Relaxed surfaces of NiAlCu2 (P4mm)

Miller indices refer to the conventional cell with roughly a = 2.8 Å, c = 11.7 Å. A slab's termination, or an adsorbate's site, needn't be the most stable one. Unless it was free, the lattice is the bulk crystal's, which may come from another functional.

A (001) slab (2 Al, 4 Cu and 2 Ni atoms), relaxed in r2SCAN with the first 4 atoms held:
8
Lattice="2.8792 0 0 0 2.8792 0 0 0 23.968" pbc="T T F"
Cu 1.44 1.44 9.815
Ni 0 0 11.227
Al 1.44 1.44 12.556
Ni 0 0 14.008
Cu 1.44 1.44 7.14
Cu 0 0 8.46
Al 1.44 1.44 15.449
Cu 0 0 16.886

A (104) slab (12 Al, 24 Cu and 12 Ni atoms), relaxed in r2SCAN with the first 16 atoms held:
48
Lattice="2.8792 0 0 0 16.0889 0 0 0 24.2865" pbc="T T F"
Cu 1.44 7.877 11.14
Ni 0 9.893 11.145
Al 1.44 11.852 11.091
Ni 0 13.897 11.125
Al 1.44 15.908 11.126
Cu 0 1.887 11.183
Cu 1.44 3.899 11.185
Cu 0 5.903 11.178
Al 1.44 9.791 13.101
Ni 0 11.836 13.136
Al 1.44 13.847 13.136
Cu 1.44 1.838 13.196
Cu 0 3.842 13.188
Cu 1.44 5.817 13.15
Ni 0 7.832 13.155
Cu 0 15.915 13.194
Al 1.44 3.895 6.993
Al 1.44 16.014 7.034
Cu 1.44 12.03 7.131
Ni 0 1.927 7.22
Cu 0 5.952 7.204
Cu 1.44 7.994 7.202
Cu 0 10.019 7.194
Ni 0 14.047 7.198
Al 1.44 1.91 9.125
Cu 1.44 9.975 9.136
Ni 0 11.991 9.123
Al 1.44 13.953 9.096
Ni 0 15.994 9.143
Cu 0 3.976 9.164
Cu 1.44 5.992 9.185
Cu 0 7.995 9.163
Cu 1.44 3.774 15.126
Al 1.44 7.749 15.103
Ni 0 9.786 15.112
Cu 0 1.788 15.217
Ni 0 5.784 15.165
Al 1.44 11.768 15.177
Cu 0 13.839 15.187
Cu 1.44 15.864 15.206
Ni 0 3.856 17.033
Ni 0 7.778 17.034
Cu 1.44 1.862 17.182
Al 1.44 5.786 17.195
Al 1.44 9.73 17.242
Cu 0 11.817 17.215
Cu 1.44 13.872 17.163
Cu 0 15.912 17.168

A (103) slab (10 Al, 20 Cu and 10 Ni atoms), relaxed in r2SCAN with the first 15 atoms held:
40
Lattice="2.8792 0 0 0 14.1713 0 0 0 25.2351" pbc="T T F"
Al 1.44 9.069 10.705
Ni 0 7.137 11.036
Cu 1.44 5.141 11.317
Cu 0 3.192 11.635
Cu 1.44 1.21 11.927
Cu 0 13.388 12.211
Al 1.44 11.334 12.447
Ni 0 9.343 12.732
Al 1.44 7.314 12.988
Ni 0 5.382 13.319
Cu 1.44 3.386 13.6
Cu 0 1.438 13.918
Cu 1.44 13.626 14.209
Cu 0 11.634 14.493
Al 1.44 9.579 14.729
Cu 0 6.766 7.2
Cu 1.44 4.749 7.409
Cu 0 2.713 7.688
Al 1.44 0.63 7.784
Ni 0 12.875 8.274
Al 1.44 10.862 8.375
Ni 0 8.928 8.735
Cu 1.44 6.951 9.071
Cu 0 4.972 9.355
Cu 1.44 2.986 9.652
Cu 0 0.984 9.919
Al 1.44 13.099 10.167
Ni 0 11.098 10.466
Ni 0 7.596 14.976
Al 1.44 5.574 15.257
Ni 0 3.639 15.597
Cu 1.44 1.64 15.837
Cu 0 13.837 16.179
Cu 1.44 11.885 16.542
Cu 0 9.867 16.755
Al 1.44 7.825 17.087
Ni 0 5.87 17.167
Al 1.44 3.924 17.608
Ni 0 1.998 17.706
Cu 1.44 0.053 18.049
